Relaxed structures: Fm-3m NbN(100) on Fm-3m Rb2TeCl6(100)

5 cells of NbN(100) on 1 of Rb2TeCl6(100), with [031] along [011]; the film is strained by +3.0% and +3.0% in the plane and −0.9% along its normal. The learned potential PET-MAD placed the film on the substrate, for up to three pairs of terminations. DFT then relaxed up to 6 Å on each side of the interface, with the rest of the substrate held and the rest of the film rigid, and the same atoms of each slab alone.

The interface (24 Cl, 30 N, 30 Nb, 8 Rb and 4 Te atoms), relaxed in r2SCAN+rVV10:
96
Lattice="7.1728 0 0 0 7.1728 0 0 0 48" pbc="T T F"
Cl 3.582 3.591 6.829
Rb 3.583 0.004 7.429
Te 3.588 3.587 9.426
Cl 1.797 1.772 9.526
Cl 5.373 1.769 9.526
Cl 1.802 5.398 9.53
Cl 5.374 5.399 9.527
Rb 0.004 3.582 12.009
Cl 3.589 3.584 11.963
Cl 0 7.171 12.048
Rb 3.587 7.17 12.096
Te 0 0 14.599
Cl 1.796 1.796 14.599
Cl 5.376 1.796 14.599
Cl 1.796 5.376 14.599
Cl 5.376 5.376 14.599
Cl 0 0 17.14
Rb 3.586 0 17.135
Rb 0 3.586 17.135
Cl 3.586 3.586 17.131
Cl 1.79 1.79 19.671
Cl 5.383 1.79 19.671
Te 3.586 3.586 19.671
Cl 1.79 5.383 19.671
Cl 5.383 5.383 19.671
Cl 3.604 3.591 22.217
Rb 7.167 3.575 22.172
Cl 7.128 7.134 22.226
Rb 3.588 7.163 22.243
Cl 1.783 1.786 24.658
Cl 5.4 1.794 24.746
Cl 1.795 5.361 24.709
Cl 5.395 5.355 24.797
Te 0.001 7.161 24.821
Rb 0.1 3.557 26.83
Cl 0.169 0.377 27.932
N 3.745 4.01 30.206
N 6.646 5.275 30.214
Nb 0.087 0.21 30.436
N 5.142 1.123 30.391
N 0.835 2.535 30.364
N 2.353 6.864 30.409
Nb 5.794 3.283 30.542
Nb 1.688 4.662 30.546
Nb 2.943 1.907 30.577
Nb 4.57 6.145 30.554
Nb 1.06 2.627 32.523
Nb 3.639 3.861 32.486
Nb 6.542 5.553 32.455
Nb 2.105 6.811 32.541
N 0.18 0.53 32.615
Nb 5.268 0.934 32.586
N 3.102 1.659 32.641
N 5.903 3.266 32.551
N 1.496 4.758 32.632
N 4.301 6.056 32.61
N 0.712 2.406 34.718
N 3.846 4.054 34.697
N 6.777 5.347 34.664
Nb 7.122 0.25 34.809
N 5.071 1.246 34.759
Nb 2.885 1.968 34.795
Nb 5.911 3.426 34.817
Nb 1.698 4.432 34.817
Nb 4.644 6.185 34.787
N 2.286 6.825 34.801
N 0.109 0.358 36.919
Nb 5.13 1.075 36.919
N 2.978 1.793 36.919
Nb 0.826 2.51 36.919
N 5.847 3.227 36.919
Nb 3.695 3.944 36.919
N 1.543 4.662 36.919
Nb 6.564 5.379 36.919
N 4.412 6.096 36.919
Nb 2.26 6.814 36.919
N 5.139 1.087 39.063
N 0.835 2.521 39.063
N 3.705 3.956 39.063
N 6.574 5.39 39.063
N 2.27 6.825 39.063
Nb 0.12 0.367 39.209
Nb 2.989 1.802 39.209
Nb 5.858 3.236 39.209
Nb 1.554 4.671 39.209
Nb 4.423 6.106 39.209
Nb 5.137 1.082 41.125
Nb 0.834 2.516 41.125
Nb 3.703 3.951 41.125
Nb 6.572 5.386 41.125
Nb 2.268 6.82 41.125
N 0.12 0.366 41.384
N 2.989 1.801 41.384
N 5.858 3.236 41.384
N 1.554 4.67 41.384
N 4.423 6.105 41.384

The slab of Fm-3m Rb2TeCl6(100) alone (24 Cl, 8 Rb and 4 Te atoms), relaxed in r2SCAN+rVV10:
36
Lattice="7.1728 0 0 0 7.1728 0 0 0 34.56" pbc="T T F"
Cl 3.582 3.591 6.974
Rb 3.583 0.004 7.574
Te 3.588 3.587 9.571
Cl 1.797 1.772 9.671
Cl 5.373 1.769 9.671
Cl 1.802 5.398 9.675
Cl 5.374 5.399 9.671
Cl 3.589 3.584 12.108
Rb 0.004 3.582 12.154
Cl 0 7.171 12.193
Rb 3.587 7.17 12.241
Te 0 0 14.744
Cl 1.796 1.796 14.744
Cl 5.376 1.796 14.744
Cl 1.796 5.376 14.744
Cl 5.376 5.376 14.744
Cl 0 0 17.285
Rb 3.586 0 17.28
Rb 0 3.586 17.28
Cl 3.586 3.586 17.276
Cl 1.79 1.79 19.816
Cl 5.383 1.79 19.816
Te 3.586 3.586 19.816
Cl 1.79 5.383 19.816
Cl 5.383 5.383 19.816
Rb 7.172 3.587 22.329
Rb 3.584 -0.001 22.413
Cl 7.169 0.003 22.433
Cl 3.586 3.586 22.36
Cl 1.784 1.816 24.881
Cl 5.382 1.817 24.881
Cl 1.783 5.358 24.877
Cl 5.38 5.36 24.878
Te 7.169 0.001 24.962
Rb 7.168 3.591 26.985
Cl 7.168 7.17 27.555

The strained slab of Fm-3m NbN(100) alone (30 N and 30 Nb atoms), relaxed in r2SCAN+rVV10:
60
Lattice="7.1728 0 0 0 7.1728 0 0 0 25.6" pbc="T T F"
N 0.935 2.531 7.148
N 5.208 1.186 7.194
N 2.246 6.866 7.226
N 3.79 4.043 7.306
N 6.604 5.483 7.307
Nb 0.14 0.51 7.473
Nb 3.105 1.795 7.495
Nb 6.013 3.324 7.516
Nb 1.561 4.607 7.494
Nb 4.38 6.265 7.514
Nb 0.789 2.735 9.418
Nb 2.504 6.979 9.431
N 0.172 0.457 9.483
Nb 5.061 1.07 9.47
Nb 3.589 4.05 9.48
Nb 6.676 5.299 9.504
N 2.932 1.981 9.575
N 5.723 3.248 9.57
N 1.611 4.896 9.588
N 4.555 6.05 9.592
N 0.99 2.519 11.626
N 2.22 6.743 11.627
N 5.312 1.242 11.674
Nb 6.046 3.418 11.744
N 3.716 4.023 11.748
N 6.496 5.623 11.687
Nb 0.302 0.514 11.77
Nb 3.108 1.658 11.757
Nb 1.331 4.619 11.775
Nb 4.331 6.372 11.755
N 0.115 0.448 13.868
Nb 5.136 1.165 13.868
N 2.984 1.883 13.868
Nb 0.832 2.6 13.868
N 5.853 3.317 13.868
Nb 3.701 4.035 13.868
N 1.55 4.752 13.868
Nb 6.571 5.469 13.868
N 4.419 6.186 13.868
Nb 2.267 6.904 13.868
N 5.146 1.177 16.012
N 0.842 2.611 16.012
N 3.711 4.046 16.012
N 6.58 5.481 16.012
N 2.276 6.915 16.012
Nb 0.126 0.457 16.159
Nb 2.995 1.892 16.159
Nb 5.864 3.327 16.159
Nb 1.56 4.761 16.159
Nb 4.43 6.196 16.159
Nb 5.144 1.172 18.074
Nb 0.84 2.607 18.074
Nb 3.709 4.041 18.074
Nb 6.578 5.476 18.074
Nb 2.275 6.91 18.074
N 0.126 0.457 18.334
N 2.995 1.891 18.334
N 5.864 3.326 18.334
N 1.56 4.76 18.334
N 4.43 6.195 18.334
